Relaxed structures from a DFT study of the step Cl* + H* → HCl(g) (at the two atoms of one dimer (Ge-Cl and Ge-H)) on otherwise clean Si(001)-2×1

They can include metastable forms, forms that only their symmetry keeps from distorting, and reference structures, such as a clean host or a free molecule. Many lattices were held, and may come from another functional. Learned potentials proposed many of the starting structures, and made any amorphous part.

A slab (1 Cl, 2 Ge, 33 H and 110 Si atoms), relaxed in r2SCAN+rVV10 with the first 64 atoms held:
146
Lattice="15.3748 0 0 0 15.3748 0 0 0 21" pbc="T T F"
H 1.922 0.789 4.75
H 5.766 0.789 4.75
H 9.609 0.789 4.75
H 13.453 0.789 4.75
H 1.922 3.055 4.75
H 5.766 3.055 4.75
H 9.609 3.055 4.75
H 13.453 3.055 4.75
H 1.922 4.633 4.75
H 5.766 4.633 4.75
H 9.609 4.633 4.75
H 13.453 4.633 4.75
H 1.922 6.899 4.75
H 5.766 6.899 4.75
H 9.609 6.899 4.75
H 13.453 6.899 4.75
H 1.922 8.476 4.75
H 5.766 8.476 4.75
H 9.609 8.476 4.75
H 13.453 8.476 4.75
H 1.922 10.742 4.75
H 5.766 10.742 4.75
H 9.609 10.742 4.75
H 13.453 10.742 4.75
H 1.922 12.32 4.75
H 5.766 12.32 4.75
H 9.609 12.32 4.75
H 13.453 12.32 4.75
H 1.922 14.586 4.75
H 5.766 14.586 4.75
H 9.609 14.586 4.75
H 13.453 14.586 4.75
Si 1.922 1.922 5.718
Si 5.766 1.922 5.718
Si 9.609 1.922 5.718
Si 13.453 1.922 5.718
Si 1.922 5.766 5.718
Si 5.766 5.766 5.718
Si 9.609 5.766 5.718
Si 13.453 5.766 5.718
Si 1.922 9.609 5.718
Si 5.766 9.609 5.718
Si 9.609 9.609 5.718
Si 13.453 9.609 5.718
Si 1.922 13.453 5.718
Si 5.766 13.453 5.718
Si 9.609 13.453 5.718
Si 13.453 13.453 5.718
Si 0 1.922 7.077
Si 3.844 1.922 7.077
Si 7.687 1.922 7.077
Si 11.531 1.922 7.077
Si 0 5.766 7.077
Si 3.844 5.766 7.077
Si 7.687 5.766 7.077
Si 11.531 5.766 7.077
Si 0 9.609 7.077
Si 3.844 9.609 7.077
Si 7.687 9.609 7.077
Si 11.531 9.609 7.077
Si 0 13.453 7.077
Si 3.844 13.453 7.077
Si 7.687 13.453 7.077
Si 11.531 13.453 7.077
Si 3.908 0 8.43
Si 7.674 0 8.435
Si 11.597 0 8.43
Si 15.359 0 8.435
Si 3.86 3.842 8.431
Si 7.631 3.844 8.437
Si 11.546 3.842 8.435
Si 15.315 3.841 8.427
Si 3.907 7.687 8.432
Si 7.661 7.687 8.43
Si 11.586 7.687 8.431
Si 15.358 7.687 8.435
Si 3.86 11.533 8.431
Si 7.63 11.53 8.437
Si 11.546 11.533 8.435
Si 15.315 11.534 8.427
Si 1.955 0.001 9.689
Si 9.646 0 9.689
Si 1.892 3.843 9.687
Si 9.586 3.848 9.705
Si 1.952 7.687 9.69
Si 9.627 7.687 9.683
Si 1.892 11.532 9.688
Si 9.586 11.526 9.705
Si 5.794 0 9.888
Si 13.482 0 9.892
Si 5.735 3.841 9.885
Si 13.429 3.833 9.879
Si 5.79 7.687 9.894
Si 13.475 7.687 9.885
Si 5.735 11.534 9.885
Si 13.429 11.541 9.879
Si 1.921 1.922 11.014
Si 9.611 1.918 11.024
Si 1.922 5.764 11.014
Si 9.581 5.777 11.015
Si 1.922 9.61 11.015
Si 9.581 9.598 11.016
Si 1.921 13.453 11.013
Si 9.61 13.457 11.023
Si 5.762 1.92 11.295
Si 13.452 1.921 11.301
Si 5.76 5.755 11.293
Si 13.469 5.754 11.278
Si 5.76 9.619 11.293
Si 13.469 9.621 11.277
Si 5.762 13.455 11.296
Si 13.452 13.454 11.302
Si 3.735 1.817 12.55
Si 0.108 5.652 12.548
Si 7.79 5.651 12.528
Si 11.434 5.778 12.502
Si 3.736 5.871 12.549
Si 3.737 9.504 12.549
Si 11.434 9.597 12.503
Si 0.108 9.72 12.547
Si 7.79 9.724 12.529
Si 0.108 13.347 12.549
Si 3.734 13.561 12.548
Si 11.428 1.796 12.565
Si 0.107 2.028 12.55
Si 7.787 2.016 12.552
Si 7.788 13.358 12.552
Si 11.426 13.578 12.564
Si 0.992 0 13.285
Si 8.678 -0.001 13.292
Si 2.851 3.845 13.286
Si 10.492 3.795 13.282
Si 0.988 7.686 13.275
Si 2.852 11.531 13.283
Si 10.491 11.58 13.282
Ge 8.3 7.687 13.691
Ge 10.793 7.687 13.802
Si 3.216 0.001 14.007
Si 10.905 0 14.032
Si 0.624 3.841 14.013
Si 8.28 3.84 13.991
Si 3.21 7.688 14.003
Si 0.627 11.533 14.008
Si 8.279 11.534 13.993
H 11.355 7.688 15.229
Cl 7.502 7.687 15.726

A slab (1 Cl, 2 Ge, 33 H and 110 Si atoms), relaxed in rev-vdW-DF2 with the first 64 atoms held:
146
Lattice="15.3748 0 0 0 15.3748 0 0 0 21" pbc="T T F"
H 1.922 0.789 4.75
H 5.766 0.789 4.75
H 9.609 0.789 4.75
H 13.453 0.789 4.75
H 1.922 3.055 4.75
H 5.766 3.055 4.75
H 9.609 3.055 4.75
H 13.453 3.055 4.75
H 1.922 4.633 4.75
H 5.766 4.633 4.75
H 9.609 4.633 4.75
H 13.453 4.633 4.75
H 1.922 6.899 4.75
H 5.766 6.899 4.75
H 9.609 6.899 4.75
H 13.453 6.899 4.75
H 1.922 8.476 4.75
H 5.766 8.476 4.75
H 9.609 8.476 4.75
H 13.453 8.476 4.75
H 1.922 10.742 4.75
H 5.766 10.742 4.75
H 9.609 10.742 4.75
H 13.453 10.742 4.75
H 1.922 12.32 4.75
H 5.766 12.32 4.75
H 9.609 12.32 4.75
H 13.453 12.32 4.75
H 1.922 14.586 4.75
H 5.766 14.586 4.75
H 9.609 14.586 4.75
H 13.453 14.586 4.75
Si 1.922 1.922 5.718
Si 5.766 1.922 5.718
Si 9.609 1.922 5.718
Si 13.453 1.922 5.718
Si 1.922 5.766 5.718
Si 5.766 5.766 5.718
Si 9.609 5.766 5.718
Si 13.453 5.766 5.718
Si 1.922 9.609 5.718
Si 5.766 9.609 5.718
Si 9.609 9.609 5.718
Si 13.453 9.609 5.718
Si 1.922 13.453 5.718
Si 5.766 13.453 5.718
Si 9.609 13.453 5.718
Si 13.453 13.453 5.718
Si 0 1.922 7.077
Si 3.844 1.922 7.077
Si 7.687 1.922 7.077
Si 11.531 1.922 7.077
Si 0 5.766 7.077
Si 3.844 5.766 7.077
Si 7.687 5.766 7.077
Si 11.531 5.766 7.077
Si 0 9.609 7.077
Si 3.844 9.609 7.077
Si 7.687 9.609 7.077
Si 11.531 9.609 7.077
Si 0 13.453 7.077
Si 3.844 13.453 7.077
Si 7.687 13.453 7.077
Si 11.531 13.453 7.077
Si 3.908 0 8.442
Si 7.674 0 8.446
Si 11.598 0 8.442
Si 15.359 0 8.446
Si 3.859 3.842 8.442
Si 7.631 3.844 8.449
Si 11.545 3.842 8.445
Si 15.316 3.841 8.439
Si 3.907 7.687 8.445
Si 7.662 7.687 8.441
Si 11.586 7.687 8.443
Si 15.358 7.687 8.447
Si 3.859 11.533 8.441
Si 7.631 11.53 8.449
Si 11.545 11.533 8.445
Si 15.316 11.534 8.439
Si 1.953 0.001 9.713
Si 9.645 0 9.713
Si 1.893 3.843 9.712
Si 9.587 3.849 9.731
Si 1.951 7.688 9.716
Si 9.626 7.687 9.707
Si 1.894 11.531 9.712
Si 9.587 11.525 9.73
Si 5.795 0 9.906
Si 13.483 0 9.911
Si 5.733 3.84 9.902
Si 13.428 3.833 9.896
Si 5.791 7.687 9.913
Si 13.474 7.688 9.903
Si 5.733 11.534 9.902
Si 13.428 11.542 9.896
Si 1.921 1.923 11.05
Si 1.921 13.453 11.048
Si 9.61 1.917 11.059
Si 1.922 5.764 11.051
Si 9.582 5.778 11.053
Si 1.923 9.611 11.052
Si 9.582 9.597 11.053
Si 9.61 13.457 11.058
Si 5.761 1.92 11.32
Si 13.452 1.921 11.327
Si 5.76 5.755 11.319
Si 13.471 5.754 11.302
Si 5.76 9.62 11.318
Si 13.47 9.622 11.302
Si 5.761 13.455 11.32
Si 13.452 13.454 11.327
Si 11.441 5.776 12.547
Si 11.44 9.6 12.547
Si 3.74 1.808 12.593
Si 11.432 1.786 12.607
Si 0.101 2.038 12.593
Si 7.781 2.023 12.594
Si 0.103 5.644 12.592
Si 7.785 5.634 12.57
Si 3.742 5.881 12.593
Si 3.743 9.495 12.593
Si 0.102 9.729 12.591
Si 7.784 9.74 12.571
Si 0.102 13.336 12.592
Si 7.781 13.35 12.593
Si 3.74 13.57 12.592
Si 11.432 13.589 12.606
Si 0.992 0 13.327
Si 8.679 -0.001 13.336
Si 2.851 3.846 13.331
Si 10.484 3.788 13.329
Si 0.989 7.687 13.319
Si 2.852 11.531 13.329
Si 10.483 11.588 13.329
Ge 8.28 7.687 13.739
Ge 10.796 7.688 13.866
Si 3.232 0.001 14.092
Si 10.921 0 14.117
Si 0.608 3.841 14.098
Si 8.256 3.836 14.081
Si 3.227 7.688 14.091
Si 0.61 11.533 14.097
Si 8.255 11.538 14.082
H 11.377 7.688 15.303
Cl 7.449 7.686 15.787

A slab (1 Cl, 2 Ge, 33 H and 110 Si atoms), relaxed in PBEsol with the first 64 atoms held:
146
Lattice="15.3748 0 0 0 15.3748 0 0 0 21" pbc="T T F"
H 1.922 0.789 4.75
H 5.766 0.789 4.75
H 9.609 0.789 4.75
H 13.453 0.789 4.75
H 1.922 3.055 4.75
H 5.766 3.055 4.75
H 9.609 3.055 4.75
H 13.453 3.055 4.75
H 1.922 4.633 4.75
H 5.766 4.633 4.75
H 9.609 4.633 4.75
H 13.453 4.633 4.75
H 1.922 6.899 4.75
H 5.766 6.899 4.75
H 9.609 6.899 4.75
H 13.453 6.899 4.75
H 1.922 8.476 4.75
H 5.766 8.476 4.75
H 9.609 8.476 4.75
H 13.453 8.476 4.75
H 1.922 10.742 4.75
H 5.766 10.742 4.75
H 9.609 10.742 4.75
H 13.453 10.742 4.75
H 1.922 12.32 4.75
H 5.766 12.32 4.75
H 9.609 12.32 4.75
H 13.453 12.32 4.75
H 1.922 14.586 4.75
H 5.766 14.586 4.75
H 9.609 14.586 4.75
H 13.453 14.586 4.75
Si 1.922 1.922 5.718
Si 5.766 1.922 5.718
Si 9.609 1.922 5.718
Si 13.453 1.922 5.718
Si 1.922 5.766 5.718
Si 5.766 5.766 5.718
Si 9.609 5.766 5.718
Si 13.453 5.766 5.718
Si 1.922 9.609 5.718
Si 5.766 9.609 5.718
Si 9.609 9.609 5.718
Si 13.453 9.609 5.718
Si 1.922 13.453 5.718
Si 5.766 13.453 5.718
Si 9.609 13.453 5.718
Si 13.453 13.453 5.718
Si 0 1.922 7.077
Si 3.844 1.922 7.077
Si 7.687 1.922 7.077
Si 11.531 1.922 7.077
Si 0 5.766 7.077
Si 3.844 5.766 7.077
Si 7.687 5.766 7.077
Si 11.531 5.766 7.077
Si 0 9.609 7.077
Si 3.844 9.609 7.077
Si 7.687 9.609 7.077
Si 11.531 9.609 7.077
Si 0 13.453 7.077
Si 3.844 13.453 7.077
Si 7.687 13.453 7.077
Si 11.531 13.453 7.077
Si 3.914 0 8.43
Si 7.675 0 8.434
Si 11.604 0 8.43
Si 15.361 0 8.434
Si 3.86 3.842 8.43
Si 7.626 3.844 8.437
Si 11.544 3.842 8.434
Si 15.31 3.841 8.426
Si 3.912 7.687 8.432
Si 7.66 7.687 8.428
Si 11.591 7.687 8.431
Si 15.358 7.687 8.434
Si 3.86 11.533 8.43
Si 7.626 11.53 8.437
Si 11.544 11.532 8.434
Si 15.31 11.534 8.426
Si 1.957 0.001 9.687
Si 9.649 0 9.687
Si 1.89 3.843 9.685
Si 9.583 3.848 9.707
Si 1.954 7.688 9.689
Si 9.626 7.688 9.68
Si 1.89 11.532 9.686
Si 9.583 11.526 9.706
Si 5.798 0 9.887
Si 13.487 0 9.891
Si 5.732 3.841 9.885
Si 13.426 3.832 9.877
Si 5.794 7.687 9.895
Si 13.478 7.688 9.883
Si 5.732 11.534 9.884
Si 13.425 11.543 9.877
Si 1.921 1.923 11.016
Si 9.609 1.916 11.026
Si 1.921 5.764 11.015
Si 9.581 5.779 11.018
Si 1.921 9.611 11.017
Si 9.581 9.596 11.019
Si 1.921 13.453 11.015
Si 9.609 13.458 11.024
Si 5.761 1.92 11.29
Si 13.452 1.921 11.296
Si 5.762 5.755 11.291
Si 13.473 5.754 11.27
Si 5.762 9.619 11.29
Si 13.472 9.622 11.27
Si 5.761 13.455 11.29
Si 13.452 13.454 11.297
Si 3.738 1.801 12.547
Si 0.103 2.045 12.547
Si 7.783 2.03 12.549
Si 0.106 5.636 12.546
Si 7.789 5.635 12.531
Si 11.44 5.781 12.496
Si 3.739 5.888 12.544
Si 3.74 9.489 12.544
Si 11.44 9.595 12.498
Si 0.105 9.737 12.546
Si 7.789 9.739 12.532
Si 0.104 13.329 12.546
Si 7.783 13.343 12.548
Si 3.737 13.578 12.546
Si 11.431 1.777 12.561
Si 11.429 13.598 12.56
Si 1.006 0 13.233
Si 8.693 -0.001 13.246
Si 2.835 3.845 13.237
Si 10.47 3.786 13.228
Si 1.002 7.686 13.226
Si 2.837 11.532 13.235
Si 10.469 11.59 13.229
Ge 8.295 7.687 13.686
Ge 10.786 7.688 13.795
Si 3.214 0.001 14.03
Si 0.625 3.84 14.036
Si 8.276 3.837 14.016
Si 3.209 7.688 14.024
Si 0.627 11.533 14.034
Si 8.275 11.538 14.018
Si 10.904 0 14.057
H 11.35 7.688 15.231
Cl 7.533 7.686 15.738
